Relaxed crystal structures

Hg2CdTeS2 (Cmc21), relaxed in r2SCAN+rVV10:
{"group": "Cmc2_1", "cell": {"a": 12.898, "b": 7.434, "c": 7.061}, "sites": [["Hg", "8b", 0.1765, 0.1585, 0], ["Cd", "4a", 0, 0.3027, 0.4555], ["Te", "4a", 0, 0.3298, 0.8541], ["S", "8b", 0.1709, 0.1616, 0.3622]]}

Hg2ZnTeS2 (Cmc21), relaxed in r2SCAN+rVV10:
{"group": "Cmc2_1", "cell": {"a": 12.354, "b": 7.29, "c": 6.949}, "sites": [["Hg", "8b", 0.1695, 0.1635, 0], ["Zn", "4a", 0, 0.3018, 0.4526], ["Te", "4a", 0, 0.3547, 0.8282], ["S", "8b", 0.1615, 0.1666, 0.3669]]}

Hg2ZnTeSe2 (Cmc21), relaxed in r2SCAN+rVV10:
{"group": "Cmc2_1", "cell": {"a": 12.801, "b": 7.491, "c": 7.12}, "sites": [["Hg", "8b", 0.1655, 0.1653, 0], ["Zn", "4a", 0, 0.316, 0.4698], ["Te", "4a", 0, 0.3542, 0.8386], ["Se", "8b", 0.1608, 0.1705, 0.3738]]}

HgSe (P63mc), relaxed in r2SCAN+rVV10:
{"group": "P6_3mc", "cell": {"a": 4.343, "c": 7.109}, "sites": [["Hg", "2b", "1/3", "2/3", 0], ["Se", "2b", "1/3", "2/3", 0.3753]]}

HgSe (P63mc), relaxed in PBEsol:
{"group": "P6_3mc", "cell": {"a": 4.337, "c": 7.087}, "sites": [["Hg", "2b", "1/3", "2/3", 0], ["Se", "2b", "1/3", "2/3", 0.376]]}

HgS (P63mc), relaxed in PBEsol:
{"group": "P6_3mc", "cell": {"a": 4.158, "c": 6.777}, "sites": [["Hg", "2b", "1/3", "2/3", 0], ["S", "2b", "1/3", "2/3", 0.3768]]}
